Relaxed structures: Pm-3m TlBr(110) on P63/mmc MoTe2(0001)

6 cells of TlBr(110) on 12 of MoTe2(0001), with [1-11] along [11-20]; the film is strained by +3.6% and −4.8% in the plane and +0.5% along its normal. The learned potential PET-MAD placed the film on the substrate, for up to three pairs of terminations. DFT then relaxed up to 6 Å on each side of the interface, with the rest of the substrate held and the rest of the film rigid, and the same atoms of each slab alone.

The interface (42 Br, 48 Mo, 96 Te and 42 Tl atoms), relaxed in r2SCAN+rVV10:
228
Lattice="-7.0916 0 0 0 -18.4246 0 0 0 60.48" pbc="T T F"
Te -5.324 -17.401 7.715
Te -1.778 -17.401 7.715
Te -3.551 -14.33 7.715
Te -0.005 -14.33 7.715
Te -5.324 -11.259 7.715
Te -1.778 -11.259 7.715
Te -3.551 -8.189 7.715
Te -0.005 -8.189 7.715
Te -5.324 -5.118 7.715
Te -1.778 -5.118 7.715
Te -3.551 -2.047 7.715
Te -0.005 -2.047 7.715
Mo -3.553 -16.377 9.505
Mo -0.007 -16.377 9.505
Mo -5.326 -13.306 9.505
Mo -1.78 -13.306 9.505
Mo -3.553 -10.235 9.505
Mo -0.007 -10.235 9.505
Mo -5.326 -7.164 9.505
Mo -1.78 -7.164 9.505
Mo -3.553 -4.094 9.505
Mo -0.007 -4.094 9.505
Mo -5.326 -1.023 9.505
Mo -1.78 -1.023 9.505
Te -5.325 -17.401 11.299
Te -1.779 -17.401 11.299
Te -3.552 -14.33 11.299
Te -0.006 -14.33 11.299
Te -5.325 -11.26 11.299
Te -1.779 -11.26 11.299
Te -3.552 -8.189 11.299
Te -0.006 -8.189 11.299
Te -5.325 -5.118 11.299
Te -1.779 -5.118 11.299
Te -3.552 -2.047 11.299
Te -0.006 -2.047 11.299
Te -3.546 -16.377 14.777
Te 0 -16.377 14.777
Te -5.319 -13.307 14.777
Te -1.773 -13.307 14.777
Te -3.546 -10.236 14.777
Te 0 -10.236 14.777
Te -5.319 -7.165 14.777
Te -1.773 -7.165 14.777
Te -3.546 -4.094 14.777
Te 0 -4.094 14.777
Te -5.319 -1.024 14.777
Te -1.773 -1.024 14.777
Mo -5.319 -17.401 16.572
Mo -1.773 -17.401 16.572
Mo -3.546 -14.33 16.572
Mo 0 -14.33 16.572
Mo -5.319 -11.259 16.572
Mo -1.773 -11.259 16.572
Mo -3.546 -8.189 16.572
Mo 0 -8.189 16.572
Mo -5.319 -5.118 16.572
Mo -1.773 -5.118 16.572
Mo -3.546 -2.047 16.572
Mo 0 -2.047 16.572
Te -3.546 -16.377 18.367
Te 0 -16.377 18.367
Te -5.319 -13.307 18.367
Te -1.773 -13.307 18.367
Te -3.546 -10.236 18.367
Te 0 -10.236 18.367
Te -5.319 -7.165 18.367
Te -1.773 -7.165 18.367
Te -3.546 -4.094 18.367
Te 0 -4.094 18.367
Te -5.319 -1.024 18.367
Te -1.773 -1.024 18.367
Te -5.319 -17.401 21.896
Te -1.773 -17.401 21.896
Te -3.546 -14.33 21.896
Te 0 -14.33 21.896
Te -5.319 -11.259 21.896
Te -1.773 -11.259 21.896
Te -3.546 -8.189 21.896
Te 0 -8.189 21.896
Te -5.319 -5.118 21.896
Te -1.773 -5.118 21.896
Te -3.546 -2.047 21.896
Te 0 -2.047 21.896
Mo -3.546 -16.377 23.692
Mo 0 -16.377 23.692
Mo -5.319 -13.307 23.692
Mo -1.773 -13.307 23.692
Mo -3.546 -10.236 23.692
Mo 0 -10.236 23.692
Mo -5.319 -7.165 23.692
Mo -1.773 -7.165 23.692
Mo -3.546 -4.094 23.692
Mo 0 -4.094 23.692
Mo -5.319 -1.024 23.692
Mo -1.773 -1.024 23.692
Te -5.319 -17.401 25.487
Te -1.773 -17.401 25.487
Te -3.546 -14.33 25.487
Te 0 -14.33 25.487
Te -5.319 -11.259 25.487
Te -1.773 -11.259 25.487
Te -3.546 -8.189 25.487
Te 0 -8.189 25.487
Te -5.319 -5.118 25.487
Te -1.773 -5.118 25.487
Te -3.546 -2.047 25.487
Te 0 -2.047 25.487
Te -7.072 -4.075 28.943
Te -3.536 -4.075 28.946
Te -5.307 -0.991 28.944
Te -1.768 -0.991 28.945
Te -3.538 -16.34 28.969
Te 0 -16.344 28.968
Te -5.313 -13.28 28.99
Te -1.765 -13.277 28.994
Te -7.078 -10.217 28.995
Te -3.53 -10.221 28.99
Te -5.303 -7.151 28.971
Te -1.752 -7.152 28.967
Mo -5.319 -17.375 30.747
Mo -5.303 -5.092 30.748
Mo -1.757 -5.09 30.737
Mo -7.085 -2.021 30.726
Mo -3.535 -2.026 30.737
Mo -1.768 -17.384 30.757
Mo -7.083 -14.313 30.783
Mo -3.543 -14.305 30.779
Mo -5.302 -11.238 30.79
Mo -1.762 -11.232 30.792
Mo -7.073 -8.16 30.776
Mo -3.524 -8.163 30.768
Te -7.079 -4.057 32.527
Te -3.525 -4.067 32.531
Te -5.314 -1.007 32.522
Te -1.762 -1.015 32.534
Te -7.09 -16.375 32.56
Te -3.545 -16.369 32.551
Te -5.313 -13.29 32.582
Te -1.765 -13.292 32.577
Te -7.071 -10.204 32.579
Te -3.531 -10.197 32.581
Te -5.29 -7.127 32.554
Te -1.753 -7.117 32.554
Tl -5.541 -17.853 35.929
Tl -3.18 -14.783 35.945
Tl -5.578 -8.682 35.946
Br -6.773 -5.616 35.943
Tl -3.178 -5.616 35.936
Br -2.009 -17.849 35.954
Br -6.733 -14.78 35.96
Br -4.385 -11.735 35.976
Tl -0.829 -11.74 35.974
Br -2.042 -8.694 35.952
Br -4.389 -2.522 35.953
Tl -0.83 -2.512 35.952
Br -4.373 -16.331 38.675
Tl -0.827 -16.333 38.676
Tl -5.558 -13.269 38.691
Br -2.013 -13.262 38.688
Br -6.745 -10.19 38.685
Tl -3.204 -10.199 38.688
Br -4.386 -7.125 38.666
Tl -0.84 -7.13 38.682
Tl -5.563 -4.054 38.67
Br -2.018 -4.052 38.666
Br -6.739 -0.976 38.667
Tl -3.198 -0.977 38.681
Tl -5.56 -17.862 41.537
Br -2.014 -17.862 41.537
Br -6.742 -14.792 41.537
Tl -3.196 -14.792 41.537
Br -4.378 -11.721 41.537
Tl -0.832 -11.721 41.537
Tl -5.56 -8.65 41.537
Br -2.014 -8.65 41.537
Br -6.742 -5.579 41.537
Tl -3.196 -5.579 41.537
Br -4.378 -2.509 41.537
Tl -0.832 -2.509 41.537
Br -4.378 -16.327 44.345
Tl -0.832 -16.327 44.345
Tl -5.56 -13.256 44.345
Br -2.014 -13.256 44.345
Br -6.742 -10.185 44.345
Tl -3.196 -10.185 44.345
Br -4.378 -7.115 44.345
Tl -0.832 -7.115 44.345
Tl -5.56 -4.044 44.345
Br -2.014 -4.044 44.345
Br -6.742 -0.973 44.345
Tl -3.196 -0.973 44.345
Tl -5.56 -17.862 47.154
Br -2.014 -17.862 47.154
Br -6.742 -14.792 47.154
Tl -3.196 -14.792 47.154
Br -4.378 -11.721 47.154
Tl -0.832 -11.721 47.154
Tl -5.56 -8.65 47.154
Br -2.014 -8.65 47.154
Br -6.742 -5.579 47.154
Tl -3.196 -5.579 47.154
Br -4.378 -2.509 47.154
Tl -0.832 -2.509 47.154
Br -4.377 -16.325 50.044
Tl -0.834 -16.327 50.035
Tl -5.561 -13.257 50.035
Br -2.013 -13.254 50.044
Br -6.741 -10.184 50.044
Tl -3.197 -10.186 50.035
Br -4.377 -7.113 50.044
Tl -0.834 -7.115 50.035
Tl -5.561 -4.044 50.035
Br -2.013 -4.042 50.044
Br -6.741 -0.971 50.044
Tl -3.197 -0.974 50.035
Tl -5.553 -17.863 52.752
Br -2.022 -17.861 52.765
Br -6.749 -14.79 52.765
Tl -3.19 -14.792 52.752
Br -4.385 -11.719 52.765
Tl -0.826 -11.722 52.752
Tl -5.553 -8.651 52.752
Br -2.022 -8.649 52.765
Br -6.749 -5.578 52.765
Tl -3.19 -5.58 52.752
Br -4.385 -2.507 52.765
Tl -0.826 -2.509 52.752

The strained slab of Pm-3m TlBr(110) alone (42 Br and 42 Tl atoms), relaxed in r2SCAN+rVV10:
84
Lattice="-7.0916 0 0 0 -18.4246 0 0 0 30.24" pbc="T T F"
Tl -5.391 -17.991 6.716
Br -2.142 -17.77 6.702
Br -6.624 -14.873 6.7
Tl -3.344 -14.659 6.724
Tl -0.663 -11.85 6.72
Br -4.502 -11.628 6.691
Br -1.888 -8.727 6.702
Tl -5.707 -8.513 6.717
Tl -3.038 -5.701 6.721
Br -6.871 -5.485 6.699
Br -4.257 -2.588 6.697
Tl -0.974 -2.377 6.717
Tl -0.835 -16.328 9.359
Br -2.012 -13.253 9.424
Tl -3.197 -10.19 9.354
Br -4.38 -7.117 9.424
Tl -5.569 -4.055 9.371
Br -6.735 -0.973 9.418
Br -4.38 -16.333 9.467
Tl -5.559 -13.267 9.539
Br -6.738 -10.19 9.47
Tl -0.837 -7.124 9.537
Br -2.015 -4.046 9.47
Tl -3.196 -0.984 9.537
Tl -5.56 -17.862 12.321
Br -2.014 -17.862 12.321
Br -6.742 -14.792 12.321
Tl -3.196 -14.792 12.321
Br -4.378 -11.721 12.321
Tl -0.832 -11.721 12.321
Tl -5.56 -8.65 12.321
Br -2.014 -8.65 12.321
Br -6.742 -5.579 12.321
Tl -3.196 -5.579 12.321
Br -4.378 -2.509 12.321
Tl -0.832 -2.509 12.321
Br -4.378 -16.327 15.129
Tl -0.832 -16.327 15.129
Tl -5.56 -13.256 15.129
Br -2.014 -13.256 15.129
Br -6.742 -10.185 15.129
Tl -3.196 -10.185 15.129
Br -4.378 -7.115 15.129
Tl -0.832 -7.115 15.129
Tl -5.56 -4.044 15.129
Br -2.014 -4.044 15.129
Br -6.742 -0.973 15.129
Tl -3.196 -0.973 15.129
Tl -5.56 -17.862 17.938
Br -2.014 -17.862 17.938
Br -6.742 -14.792 17.938
Tl -3.196 -14.792 17.938
Br -4.378 -11.721 17.938
Tl -0.832 -11.721 17.938
Tl -5.56 -8.65 17.938
Br -2.014 -8.65 17.938
Br -6.742 -5.579 17.938
Tl -3.196 -5.579 17.938
Br -4.378 -2.509 17.938
Tl -0.832 -2.509 17.938
Br -4.377 -16.325 20.828
Tl -0.834 -16.327 20.819
Tl -5.561 -13.257 20.819
Br -2.013 -13.254 20.828
Br -6.741 -10.184 20.828
Tl -3.197 -10.186 20.819
Br -4.377 -7.113 20.828
Tl -0.834 -7.115 20.819
Tl -5.561 -4.044 20.819
Br -2.013 -4.042 20.828
Br -6.741 -0.971 20.828
Tl -3.197 -0.974 20.819
Tl -5.553 -17.863 23.536
Br -2.022 -17.861 23.549
Br -6.749 -14.79 23.549
Tl -3.19 -14.792 23.536
Br -4.385 -11.719 23.549
Tl -0.826 -11.722 23.536
Tl -5.553 -8.651 23.536
Br -2.022 -8.649 23.549
Br -6.749 -5.578 23.549
Tl -3.19 -5.58 23.536
Br -4.385 -2.507 23.549
Tl -0.826 -2.509 23.536
